Relaxed structures from a DFT study of these cases:
- bis(cyclopentadienyl)cobalt adsorbed on methylated amorphous SiO2 (a model of SiOCH), with 2.8 Si-CH3 and 1.4 OH per nm²
- the reaction O-H* + CoCp2 → O-Co(C5H5)* + CpH (CoCp2 = bis(cyclopentadienyl)cobalt) on methylated amorphous SiO2 (a model of SiOCH), with 2.8 Si-CH3 and 1.4 OH per nm²

They can include metastable forms and reference structures, such as a clean host or a free molecule. Learned potentials proposed many of the starting structures, and made any amorphous part.

A slab (C14CoH30O56Si29, net moment 1 μB), relaxed in r2SCAN+rVV10 with the first 34 atoms held:
130
Lattice="12.0481 0 0 -0.1842 12.0409 0 0 0 32.5" pbc="T T F"
H 6.495 8.504 6
H 1.397 2.37 6.221
H 5.891 4.253 6.189
H 11.44 11.547 6.236
O 0.269 11.59 6.618
O 0.771 2.226 6.933
O 8.161 3.645 7.092
H 10.634 4.226 7.212
Si 6.606 3.958 7.436
Si 6.571 8.685 7.449
Si 0.771 0.764 7.654
O 7.192 10.182 7.744
H 2.94 4.14 7.884
Si 9.444 3.98 8.027
O 5.941 2.668 8.148
O 7.549 7.546 8.092
O 5.076 8.57 8.086
O 2.237 0.405 8.21
O 6.488 5.182 8.481
O 9.145 0.083 8.704
O 11.695 0.874 8.784
O 9.067 5.368 8.81
O 3.884 10.753 8.875
O 9.703 2.679 8.951
Si 7.654 6.183 8.968
Si 7.948 10.878 9
Si 3.326 0.06 9.346
Si 10.2 1.178 9.301
Si 4.285 9.267 9.312
O 8.806 9.659 9.647
O 2.968 8.441 9.835
O 6.863 11.426 10.101
O 5.329 9.28 10.562
O 2.308 11.819 10.685
Si 3.011 4.297 9.332
O 3.007 5.892 9.468
O 4.474 1.163 9.664
Si 5.366 2.516 9.67
O 4.379 3.744 9.99
O 1.797 3.598 10.153
O 7.302 6.471 10.513
Si 2.849 7.023 10.58
O 6.541 2.639 10.804
O 10.321 1.082 10.905
Si 9.202 9.484 11.214
O 1.408 6.794 11.291
O 10.677 10.039 11.482
O 11.727 3.243 11.556
O 4.137 7.03 11.581
Si 1.298 3.314 11.671
O 9.017 7.971 11.722
Si 7.09 11.465 11.713
Si 10.47 2.313 11.947
O 9.046 3.143 11.897
Si 7.67 7.095 11.95
Si 4.967 8.4 11.915
Si 7.573 2.414 12.038
Si 2.011 0.298 12.132
O 7.921 0.848 12.053
O 8.18 10.357 12.099
O 1.978 1.932 12.219
O 0.318 11.843 12.332
O 6.407 7.972 12.518
O 1.676 4.574 12.646
O 5.864 11.254 12.745
Si 1.149 6.12 12.751
Si 11.445 10.609 12.782
O 3.966 9.25 12.854
O 7.984 5.956 13.024
O 11.683 6.142 13.34
O 0.303 9.359 13.252
O 2.741 11.625 13.267
O 10.778 1.789 13.434
O 7.044 2.755 13.533
H 9.213 3.897 13.729
O 1.926 7.16 13.746
Si 3.352 10.278 13.949
O 10.441 11.229 13.914
Si 1.133 8.476 14.33
Si 5.968 11.232 14.409
Si 10.298 0.683 14.523
O 9.16 4.281 14.615
Si 8.483 5.77 14.565
H 7.058 9.102 14.726
H 8.279 10.366 14.723
O 8.737 0.984 14.777
O 6.202 0.716 14.927
Si 7.358 1.854 14.896
Si 11.274 6.507 14.915
O 9.682 6.825 14.929
O 2.264 9.492 14.869
O 4.532 10.694 14.946
C 7.275 10.119 15.056
H 1.412 1.865 15.19
H 6.227 5.415 15.442
O 0.032 7.884 15.354
H 3.93 1.052 15.699
H 11.39 4.205 15.75
C 7.082 6.032 15.722
H 6.769 7.077 15.68
O 11.008 0.889 15.951
C 11.805 5.167 16.049
H 11.926 0.651 16.141
C 1.947 1.988 16.121
H 0.847 5.09 16.054
H 7.25 10.138 16.149
C 3.278 1.568 16.385
C 7.246 2.747 16.492
H 6.311 3.302 16.575
H 0.342 10.513 16.579
H 8.084 3.415 16.666
H 7.351 5.809 16.755
H 11.488 5.381 17.072
H 2.944 10.156 17.19
H 7.245 1.981 17.273
C 1.443 2.551 17.325
H 0.44 2.911 17.484
C 0.839 10.846 17.477
C 3.647 2.016 17.7
Co 2.048 0.643 17.775
C 2.212 10.653 17.808
H 4.601 1.849 18.175
C 2.516 2.615 18.282
C 0.263 11.606 18.524
H 11.296 11.97 18.557
C 2.44 11.162 19.129
H 2.441 3.004 19.285
C 1.252 11.775 19.559
H 3.382 11.151 19.655
H 1.288 0.269 20.485

A slab (C14CoH30O56Si29, net moment 1 μB), relaxed in r2SCAN+rVV10 with the first 34 atoms held:
130
Lattice="12.0481 0 0 -0.1842 12.0409 0 0 0 32.5" pbc="T T F"
H 6.495 8.504 6
H 1.397 2.37 6.221
H 5.891 4.253 6.189
H 11.44 11.547 6.236
O 0.269 11.59 6.618
O 0.771 2.226 6.933
O 8.161 3.645 7.092
H 10.634 4.226 7.212
Si 6.606 3.958 7.436
Si 6.571 8.685 7.449
Si 0.771 0.764 7.654
O 7.192 10.182 7.744
H 2.94 4.14 7.884
Si 9.444 3.98 8.027
O 5.941 2.668 8.148
O 7.549 7.546 8.092
O 5.076 8.57 8.086
O 2.237 0.405 8.21
O 6.488 5.182 8.481
O 9.145 0.083 8.704
O 11.695 0.874 8.784
O 9.067 5.368 8.81
O 3.884 10.753 8.875
O 9.703 2.679 8.951
Si 7.654 6.183 8.968
Si 7.948 10.878 9
Si 3.326 0.06 9.346
Si 10.2 1.178 9.301
Si 4.285 9.267 9.312
O 8.806 9.659 9.647
O 2.968 8.441 9.835
O 6.863 11.426 10.101
O 5.329 9.28 10.562
O 2.308 11.819 10.685
Si 3.01 4.297 9.334
O 3.004 5.892 9.474
O 4.474 1.164 9.664
Si 5.367 2.516 9.671
O 4.38 3.744 9.99
O 1.798 3.599 10.158
O 7.302 6.471 10.513
Si 2.847 7.025 10.585
O 6.539 2.633 10.81
O 10.323 1.082 10.905
Si 9.206 9.479 11.21
O 1.41 6.8 11.303
O 10.688 10.024 11.46
O 11.73 3.244 11.565
O 4.138 7.032 11.583
Si 1.301 3.319 11.678
O 9.016 7.968 11.723
Si 7.096 11.464 11.712
Si 10.472 2.313 11.947
O 9.048 3.143 11.894
Si 4.964 8.404 11.918
Si 7.577 2.412 12.041
Si 7.666 7.095 11.951
Si 2.011 0.301 12.13
O 7.927 0.846 12.06
O 8.19 10.359 12.096
O 1.981 1.934 12.22
O 0.318 11.845 12.327
O 6.406 7.976 12.519
O 1.681 4.58 12.65
O 5.867 11.251 12.74
Si 1.154 6.126 12.765
Si 11.452 10.598 12.759
O 3.959 9.252 12.856
O 7.977 5.957 13.027
O 0.319 9.359 13.236
O 2.737 11.629 13.267
O 10.77 1.779 13.432
O 11.688 6.146 13.352
O 7.062 2.75 13.542
H 9.22 3.905 13.742
O 1.929 7.169 13.761
O 10.428 11.207 13.879
Si 3.35 10.283 13.952
Si 1.134 8.487 14.336
Si 5.969 11.232 14.404
Si 10.306 0.656 14.504
O 9.152 4.288 14.627
Si 8.479 5.778 14.57
H 7.049 9.1 14.731
H 8.278 10.355 14.719
O 8.761 0.979 14.81
O 6.217 0.716 14.923
Si 7.377 1.849 14.905
Si 11.271 6.52 14.924
O 9.677 6.836 14.924
O 2.256 9.514 14.883
O 4.535 10.697 14.941
C 7.273 10.117 15.055
H 1.708 1.517 15.184
H 4.214 2.409 15.376
H 6.21 5.458 15.432
O 0.021 7.906 15.353
C 7.08 6.045 15.729
H 6.792 7.098 15.715
H 11.399 4.226 15.784
O 11.08 0.809 15.915
H 11.956 0.435 16.029
C 2.081 2.156 15.969
C 3.42 2.633 16.073
H 0.844 5.125 16.08
C 11.802 5.195 16.071
H 7.25 10.142 16.147
C 7.26 2.749 16.496
H 6.385 3.397 16.525
H 8.148 3.337 16.709
H 7.342 5.789 16.756
C 1.391 2.595 17.124
H 11.485 5.416 17.093
H 2.724 10.77 17.061
C 3.509 3.504 17.21
H 7.136 1.997 17.279
H 5.104 11.992 17.297
H 0.366 2.375 17.377
H 4.388 4.033 17.545
Co 3.028 1.522 17.766
C 3.009 11.448 17.849
C 2.27 3.453 17.876
C 4.457 0.065 17.975
H 2.02 3.951 18.8
C 2.185 11.94 18.882
H 1.147 11.691 19.046
C 4.455 0.846 19.175
H 5.271 1.448 19.544
C 3.153 0.786 19.707
H 2.793 1.314 20.577

A slab (C14CoH30O56Si29, net moment 1 μB), relaxed in r2SCAN+rVV10 with the first 34 atoms held:
130
Lattice="12.0481 0 0 -0.1842 12.0409 0 0 0 32.5" pbc="T T F"
H 6.495 8.504 6
H 1.397 2.37 6.221
H 5.891 4.253 6.189
H 11.44 11.547 6.236
O 0.269 11.59 6.618
O 0.771 2.226 6.933
O 8.161 3.645 7.092
H 10.634 4.226 7.212
Si 6.606 3.958 7.436
Si 6.571 8.685 7.449
Si 0.771 0.764 7.654
O 7.192 10.182 7.744
H 2.94 4.14 7.884
Si 9.444 3.98 8.027
O 5.941 2.668 8.148
O 7.549 7.546 8.092
O 5.076 8.57 8.086
O 2.237 0.405 8.21
O 6.488 5.182 8.481
O 9.145 0.083 8.704
O 11.695 0.874 8.784
O 9.067 5.368 8.81
O 3.884 10.753 8.875
O 9.703 2.679 8.951
Si 7.654 6.183 8.968
Si 7.948 10.878 9
Si 3.326 0.06 9.346
Si 10.2 1.178 9.301
Si 4.285 9.267 9.312
O 8.806 9.659 9.647
O 2.968 8.441 9.835
O 6.863 11.426 10.101
O 5.329 9.28 10.562
O 2.308 11.819 10.685
Si 3.011 4.297 9.331
O 3.007 5.892 9.467
O 4.474 1.164 9.664
Si 5.366 2.517 9.67
O 4.379 3.744 9.99
O 1.797 3.597 10.153
O 7.304 6.471 10.513
Si 2.849 7.023 10.58
O 6.541 2.639 10.804
O 10.322 1.083 10.905
Si 9.202 9.485 11.214
O 1.408 6.793 11.291
O 10.676 10.042 11.482
O 11.728 3.243 11.556
O 4.137 7.029 11.579
Si 1.299 3.313 11.671
O 9.018 7.971 11.722
Si 7.09 11.466 11.714
Si 10.471 2.313 11.947
O 9.046 3.143 11.897
Si 7.671 7.095 11.95
Si 4.968 8.399 11.915
Si 7.573 2.414 12.038
Si 2.012 0.298 12.132
O 7.923 0.849 12.05
O 8.179 10.356 12.099
O 1.978 1.931 12.22
O 0.32 11.842 12.334
O 6.408 7.971 12.518
O 1.678 4.573 12.646
O 5.865 11.259 12.747
Si 1.15 6.119 12.752
Si 11.444 10.609 12.783
O 3.969 9.249 12.854
O 7.986 5.957 13.024
O 11.685 6.139 13.342
O 0.3 9.357 13.252
O 2.744 11.624 13.263
O 10.778 1.789 13.434
O 7.045 2.754 13.533
H 9.213 3.897 13.723
O 1.927 7.16 13.746
Si 3.354 10.276 13.947
O 10.442 11.229 13.916
Si 1.133 8.476 14.329
Si 5.967 11.235 14.412
Si 10.297 0.685 14.523
O 9.164 4.28 14.61
Si 8.486 5.768 14.565
H 7.049 9.103 14.74
H 8.277 10.361 14.715
O 8.735 0.979 14.772
O 6.199 0.719 14.933
Si 7.359 1.854 14.897
Si 11.277 6.505 14.917
O 9.684 6.823 14.932
O 2.265 9.492 14.866
O 4.532 10.694 14.947
C 7.274 10.122 15.059
H 1.318 1.997 15.206
H 6.227 5.418 15.439
O 0.034 7.882 15.355
H 3.831 1.072 15.522
C 7.085 6.029 15.722
H 6.778 7.076 15.687
H 11.376 4.208 15.78
O 11.002 0.896 15.953
H 0.852 5.076 16.032
H 11.927 0.681 16.138
C 1.92 2.068 16.1
C 11.812 5.168 16.053
H 7.258 10.15 16.151
C 3.244 1.591 16.261
C 7.263 2.749 16.493
H 6.335 3.314 16.583
H 0.344 10.555 16.557
H 8.109 3.409 16.659
H 7.352 5.798 16.754
H 11.525 5.404 17.081
H 2.947 10.177 17.153
H 7.262 1.984 17.274
C 1.523 2.62 17.352
C 0.852 10.89 17.448
C 3.715 1.98 17.565
H 0.547 3.017 17.586
Co 2.078 0.68 17.721
C 2.225 10.686 17.77
H 4.691 1.76 17.969
C 2.659 2.628 18.231
C 0.292 11.664 18.495
H 11.327 12.037 18.533
C 2.468 11.207 19.085
H 2.669 2.996 19.245
C 1.287 11.827 19.523
H 3.415 11.193 19.601
H 1.336 0.329 20.446

A slab (C14CoH30O56Si29, net moment 1 μB), relaxed in r2SCAN+rVV10 with the first 34 atoms held:
130
Lattice="12.0481 0 0 -0.1842 12.0409 0 0 0 32.5" pbc="T T F"
H 6.495 8.504 6
H 1.397 2.37 6.221
H 5.891 4.253 6.189
H 11.44 11.547 6.236
O 0.269 11.59 6.618
O 0.771 2.226 6.933
O 8.161 3.645 7.092
H 10.634 4.226 7.212
Si 6.606 3.958 7.436
Si 6.571 8.685 7.449
Si 0.771 0.764 7.654
O 7.192 10.182 7.744
H 2.94 4.14 7.884
Si 9.444 3.98 8.027
O 5.941 2.668 8.148
O 7.549 7.546 8.092
O 5.076 8.57 8.086
O 2.237 0.405 8.21
O 6.488 5.182 8.481
O 9.145 0.083 8.704
O 11.695 0.874 8.784
O 9.067 5.368 8.81
O 3.884 10.753 8.875
O 9.703 2.679 8.951
Si 7.654 6.183 8.968
Si 7.948 10.878 9
Si 3.326 0.06 9.346
Si 10.2 1.178 9.301
Si 4.285 9.267 9.312
O 8.806 9.659 9.647
O 2.968 8.441 9.835
O 6.863 11.426 10.101
O 5.329 9.28 10.562
O 2.308 11.819 10.685
Si 3.009 4.298 9.333
O 2.993 5.892 9.483
O 4.474 1.165 9.664
Si 5.367 2.517 9.672
O 4.38 3.747 9.989
O 1.797 3.594 10.153
O 7.294 6.476 10.509
Si 2.844 7.028 10.592
O 6.538 2.638 10.814
O 10.328 1.083 10.904
Si 9.213 9.479 11.207
O 1.41 6.805 11.321
O 10.7 10.011 11.454
O 11.733 3.252 11.566
O 4.136 7.035 11.587
Si 1.305 3.313 11.673
O 9.017 7.967 11.718
Si 7.1 11.462 11.713
Si 10.478 2.314 11.946
O 9.052 3.143 11.894
Si 7.665 7.099 11.943
Si 4.965 8.407 11.921
Si 7.58 2.412 12.041
Si 2.018 0.296 12.136
O 7.928 0.847 12.053
O 8.199 10.361 12.093
O 1.98 1.929 12.215
O 0.329 11.827 12.333
O 6.408 7.977 12.519
O 1.7 4.575 12.646
O 5.878 11.246 12.747
Si 1.169 6.12 12.781
Si 11.457 10.585 12.759
O 3.966 9.252 12.867
O 7.979 5.95 13.008
O 0.311 9.337 13.246
O 2.753 11.626 13.266
O 10.782 1.776 13.427
O 11.717 6.103 13.406
O 7.072 2.746 13.547
H 9.237 3.907 13.723
O 1.943 7.163 13.777
O 10.422 11.199 13.861
Si 3.357 10.285 13.964
Si 1.143 8.485 14.348
Si 5.979 11.223 14.412
Si 10.316 0.647 14.494
Si 8.498 5.785 14.543
O 9.197 4.307 14.602
H 7.051 9.085 14.743
H 8.286 10.335 14.706
O 8.767 0.958 14.793
O 6.23 0.706 14.933
Si 7.392 1.834 14.904
O 9.677 6.866 14.893
O 2.26 9.514 14.888
H 4.253 2.603 14.962
H 1.819 3.716 15.047
Si 11.265 6.526 14.954
O 4.545 10.693 14.953
C 7.284 10.104 15.056
H 6.268 5.364 15.42
O 0.042 7.894 15.375
C 3.456 2.345 15.643
C 2.177 2.923 15.682
C 7.097 6.016 15.703
H 6.743 7.048 15.66
O 11.077 0.793 15.907
H 11.349 4.249 15.867
H 12.035 0.711 15.961
H 7.275 10.137 16.148
C 11.677 5.235 16.195
H 0.7 5.208 16.398
C 7.287 2.729 16.498
H 6.33 3.245 16.594
C 3.524 1.344 16.674
H 8.103 3.428 16.654
H 7.378 5.803 16.735
C 1.455 2.303 16.763
H 4.387 0.733 16.886
H 0.457 2.562 17.081
H 11.172 5.466 17.137
C 2.258 1.252 17.302
H 7.325 1.967 17.28
H 5.23 5.11 17.388
H 2.716 6.027 17.479
Co 3.104 3.184 17.553
C 4.444 4.742 18.025
H 1.999 0.611 18.13
C 3.127 5.226 18.075
C 4.548 3.648 18.956
C 2.408 4.43 19.034
H 5.436 3.061 19.134
H 1.362 4.541 19.28
C 3.313 3.518 19.639
H 3.072 2.784 20.391

A slab (C14CoH30O56Si29, net moment 1 μB), relaxed in r2SCAN+rVV10 with the first 34 atoms held:
130
Lattice="12.0481 0 0 -0.1842 12.0409 0 0 0 32.5" pbc="T T F"
H 6.495 8.504 6
H 1.397 2.37 6.221
H 5.891 4.253 6.189
H 11.44 11.547 6.236
O 0.269 11.59 6.618
O 0.771 2.226 6.933
O 8.161 3.645 7.092
H 10.634 4.226 7.212
Si 6.606 3.958 7.436
Si 6.571 8.685 7.449
Si 0.771 0.764 7.654
O 7.192 10.182 7.744
H 2.94 4.14 7.884
Si 9.444 3.98 8.027
O 5.941 2.668 8.148
O 7.549 7.546 8.092
O 5.076 8.57 8.086
O 2.237 0.405 8.21
O 6.488 5.182 8.481
O 9.145 0.083 8.704
O 11.695 0.874 8.784
O 9.067 5.368 8.81
O 3.884 10.753 8.875
O 9.703 2.679 8.951
Si 7.654 6.183 8.968
Si 7.948 10.878 9
Si 3.326 0.06 9.346
Si 10.2 1.178 9.301
Si 4.285 9.267 9.312
O 8.806 9.659 9.647
O 2.968 8.441 9.835
O 6.863 11.426 10.101
O 5.329 9.28 10.562
O 2.308 11.819 10.685
Si 3.018 4.297 9.329
O 3.014 5.892 9.466
O 4.473 1.164 9.661
Si 5.368 2.513 9.672
O 4.387 3.746 9.99
O 1.804 3.595 10.145
O 7.308 6.457 10.519
Si 2.846 7.022 10.577
O 6.531 2.62 10.821
O 10.326 1.091 10.902
Si 9.196 9.481 11.214
O 1.401 6.791 11.281
O 11.724 3.27 11.526
O 10.672 10.029 11.488
O 4.128 7.033 11.584
Si 1.295 3.314 11.659
O 9.017 7.966 11.72
Si 7.091 11.47 11.714
Si 10.465 2.342 11.92
O 9.036 3.161 11.863
Si 4.964 8.4 11.917
Si 7.582 2.406 12.043
Si 7.673 7.089 11.953
Si 2 0.294 12.13
O 7.946 0.843 12.059
O 8.163 10.343 12.098
O 1.959 1.927 12.208
O 0.312 11.826 12.326
O 6.404 7.958 12.513
O 1.688 4.573 12.635
Si 1.157 6.118 12.743
O 5.855 11.287 12.74
Si 11.43 10.607 12.79
O 3.98 9.251 12.872
O 8.004 5.973 13.048
O 0.261 9.35 13.299
O 2.728 11.614 13.259
O 10.763 1.836 13.408
O 11.699 6.123 13.354
O 7.091 2.739 13.554
H 9.213 3.888 13.749
O 1.934 7.169 13.728
O 10.407 11.246 13.891
Si 3.349 10.283 13.957
Si 1.136 8.469 14.341
Si 5.96 11.241 14.405
Si 10.364 0.718 14.506
H 7.088 9.107 14.521
O 9.177 4.285 14.63
Si 8.51 5.776 14.584
H 8.26 10.397 14.777
O 8.811 1.003 14.851
Si 7.412 1.848 14.925
Si 11.315 6.459 14.939
O 2.262 9.493 14.881
O 4.521 10.727 14.95
O 6.262 0.706 14.959
O 9.726 6.807 14.973
C 7.246 10.074 14.999
O 0.078 7.832 15.389
H 6.237 5.502 15.456
H 11.487 4.127 15.708
H 6.863 7.127 15.743
O 11.342 0.978 15.758
C 7.122 6.066 15.752
C 11.85 5.095 16.05
H 0.894 5.064 16.091
H 10.045 9.555 16.101
H 7.137 9.944 16.078
H 11.489 0.268 16.396
C 7.273 2.764 16.508
H 6.369 3.371 16.546
H 8.137 3.39 16.709
H 7.38 5.795 16.777
H 0.5 9.952 17.023
C 10.307 10.149 16.963
H 11.488 5.253 17.069
H 7.197 2.011 17.297
C 11.648 10.379 17.434
H 9.632 6.959 17.732
H 8.333 10.95 17.671
C 9.403 10.894 17.785
C 11.548 11.137 18.62
H 0.106 7.122 18.674
C 9.927 7.408 18.67
Co 10.433 9.381 18.838
C 10.157 11.442 18.845
C 11.269 7.478 19.176
H 0.319 11.433 19.257
H 7.972 8.077 19.533
C 9.042 7.986 19.629
H 9.769 12.017 19.672
C 11.223 8.212 20.376
C 9.846 8.546 20.645
H 0.02 8.493 20.986
H 9.495 9.11 21.496

A slab (C14CoH30O56Si29, net moment 1 μB), relaxed in r2SCAN+rVV10 with the first 34 atoms held:
130
Lattice="12.0481 0 0 -0.1842 12.0409 0 0 0 32.5" pbc="T T F"
H 6.495 8.504 6
H 1.397 2.37 6.221
H 5.891 4.253 6.189
H 11.44 11.547 6.236
O 0.269 11.59 6.618
O 0.771 2.226 6.933
O 8.161 3.645 7.092
H 10.634 4.226 7.212
Si 6.606 3.958 7.436
Si 6.571 8.685 7.449
Si 0.771 0.764 7.654
O 7.192 10.182 7.744
H 2.94 4.14 7.884
Si 9.444 3.98 8.027
O 5.941 2.668 8.148
O 7.549 7.546 8.092
O 5.076 8.57 8.086
O 2.237 0.405 8.21
O 6.488 5.182 8.481
O 9.145 0.083 8.704
O 11.695 0.874 8.784
O 9.067 5.368 8.81
O 3.884 10.753 8.875
O 9.703 2.679 8.951
Si 7.654 6.183 8.968
Si 7.948 10.878 9
Si 3.326 0.06 9.346
Si 10.2 1.178 9.301
Si 4.285 9.267 9.312
O 8.806 9.659 9.647
O 2.968 8.441 9.835
O 6.863 11.426 10.101
O 5.329 9.28 10.562
O 2.308 11.819 10.685
Si 3.009 4.298 9.333
O 2.994 5.892 9.483
O 4.474 1.165 9.664
Si 5.367 2.517 9.672
O 4.38 3.746 9.99
O 1.797 3.594 10.152
O 7.294 6.476 10.509
Si 2.844 7.028 10.592
O 6.538 2.638 10.814
O 10.328 1.083 10.904
Si 9.212 9.478 11.207
O 1.409 6.805 11.32
O 10.7 10.011 11.454
O 11.732 3.252 11.566
O 4.136 7.036 11.587
Si 1.304 3.313 11.672
O 9.017 7.967 11.717
Si 7.1 11.462 11.713
Si 10.477 2.313 11.946
O 9.052 3.143 11.895
Si 7.665 7.099 11.943
Si 4.965 8.408 11.921
Si 7.58 2.411 12.042
Si 2.018 0.297 12.136
O 7.929 0.847 12.053
O 8.199 10.36 12.094
O 1.98 1.93 12.214
O 0.329 11.828 12.332
O 6.408 7.977 12.519
O 1.699 4.576 12.645
O 5.877 11.247 12.748
Si 1.168 6.121 12.781
Si 11.457 10.585 12.758
O 3.967 9.252 12.867
O 7.979 5.95 13.008
O 0.312 9.337 13.244
O 2.752 11.626 13.266
O 10.783 1.776 13.427
O 11.716 6.104 13.404
O 7.072 2.745 13.548
H 9.236 3.907 13.722
O 1.942 7.163 13.777
O 10.422 11.198 13.861
Si 3.357 10.286 13.964
Si 1.143 8.486 14.347
Si 5.979 11.223 14.413
Si 10.318 0.646 14.494
Si 8.499 5.785 14.542
O 9.197 4.307 14.602
H 7.05 9.084 14.737
H 8.285 10.334 14.708
O 8.769 0.958 14.794
O 6.232 0.705 14.935
Si 7.393 1.834 14.905
O 9.677 6.866 14.894
O 2.261 9.514 14.887
H 4.268 2.601 14.963
H 1.83 3.706 15.021
Si 11.266 6.527 14.953
O 4.544 10.695 14.954
C 7.283 10.102 15.055
H 6.271 5.36 15.423
O 0.042 7.896 15.374
C 3.468 2.347 15.641
C 2.186 2.92 15.666
C 7.097 6.016 15.702
H 6.739 7.047 15.655
O 11.079 0.791 15.906
H 11.334 4.255 15.877
H -0.011 0.71 15.96
H 7.271 10.13 16.147
C 11.681 5.237 16.193
H 0.708 5.197 16.377
C 7.288 2.729 16.499
H 6.331 3.244 16.597
C 3.532 1.357 16.683
C 1.459 2.307 16.748
H 8.103 3.429 16.656
H 7.38 5.81 16.735
H 4.396 0.751 16.907
H 0.458 2.566 17.056
H 11.197 5.481 17.143
C 2.262 1.266 17.303
H 7.327 1.966 17.281
H 5.247 5.104 17.385
H 2.742 6.048 17.421
Co 3.1 3.203 17.54
C 4.446 4.753 18.013
C 3.134 5.252 18.036
H 1.999 0.632 18.135
C 4.524 3.671 18.961
C 2.392 4.477 18.993
H 5.403 3.077 19.16
H 1.344 4.602 19.22
C 3.277 3.564 19.626
H 3.016 2.843 20.384

A slab (C4H20O56Si29), relaxed in r2SCAN+rVV10 with the first 34 atoms held:
109
Lattice="12.0481 0 0 -0.1842 12.0409 0 0 0 32.5" pbc="T T F"
H 6.495 8.504 6
H 1.397 2.37 6.221
H 5.891 4.253 6.189
H 11.44 11.547 6.236
O 0.269 11.59 6.618
O 0.771 2.226 6.933
O 8.161 3.645 7.092
H 10.634 4.226 7.212
Si 6.606 3.958 7.436
Si 6.571 8.685 7.449
Si 0.771 0.764 7.654
O 7.192 10.182 7.744
H 2.94 4.14 7.884
Si 9.444 3.98 8.027
O 5.941 2.668 8.148
O 7.549 7.546 8.092
O 5.076 8.57 8.086
O 2.237 0.405 8.21
O 6.488 5.182 8.481
O 9.145 0.083 8.704
O 11.695 0.874 8.784
O 9.067 5.368 8.81
O 3.884 10.753 8.875
O 9.703 2.679 8.951
Si 7.654 6.183 8.968
Si 7.948 10.878 9
Si 3.326 0.06 9.346
Si 10.2 1.178 9.301
Si 4.285 9.267 9.312
O 8.806 9.659 9.647
O 2.968 8.441 9.835
O 6.863 11.426 10.101
O 5.329 9.28 10.562
O 2.308 11.819 10.685
Si 3.014 4.297 9.331
O 3.009 5.892 9.47
O 4.473 1.164 9.663
Si 5.367 2.515 9.67
O 4.383 3.745 9.99
O 1.8 3.596 10.151
O 7.306 6.466 10.515
Si 2.849 7.024 10.581
O 6.538 2.632 10.808
O 10.324 1.084 10.903
Si 9.202 9.482 11.212
O 1.409 6.794 11.294
O 11.729 3.253 11.549
O 10.681 10.029 11.475
O 4.136 7.032 11.583
Si 1.3 3.314 11.668
O 9.018 7.97 11.721
Si 7.092 11.467 11.715
Si 10.469 2.324 11.934
O 9.044 3.151 11.879
Si 4.968 8.402 11.918
Si 7.577 2.414 12.038
Si 7.673 7.093 11.952
Si 2.008 0.294 12.132
O 7.929 0.849 12.06
O 8.181 10.357 12.097
O 1.97 1.928 12.217
O 0.317 11.832 12.332
O 6.408 7.968 12.517
O 1.688 4.574 12.643
O 5.863 11.263 12.744
Si 1.159 6.121 12.757
Si 11.44 10.6 12.778
O 3.971 9.248 12.866
O 7.998 5.962 13.032
O 0.284 9.35 13.274
O 2.734 11.619 13.265
O 10.767 1.798 13.419
O 11.699 6.125 13.359
O 7.066 2.762 13.537
H 9.219 3.893 13.731
O 1.934 7.168 13.746
O 10.422 11.23 13.892
Si 3.353 10.279 13.958
Si 1.134 8.476 14.346
Si 5.962 11.249 14.411
Si 10.305 0.686 14.504
O 9.171 4.277 14.617
Si 8.5 5.768 14.572
H 7.047 9.116 14.727
H 8.273 10.375 14.717
O 8.762 1.003 14.821
O 6.212 0.733 14.925
Si 7.37 1.866 14.906
Si 11.296 6.482 14.937
O 2.258 9.503 14.882
O 4.529 10.712 14.949
O 9.706 6.808 14.952
C 7.269 10.133 15.055
H 6.238 5.432 15.44
O 0.054 7.859 15.378
C 7.098 6.038 15.726
H 6.797 7.087 15.686
H 11.425 4.171 15.773
O 11.105 0.872 15.898
H 11.987 0.509 15.981
H 0.875 5.076 16.077
C 11.832 5.137 16.07
H 7.249 10.153 16.147
C 7.247 2.763 16.499
H 6.322 3.334 16.57
H 8.093 3.418 16.682
H 7.361 5.809 16.759
H 11.512 5.348 17.093
H 7.222 1.999 17.28
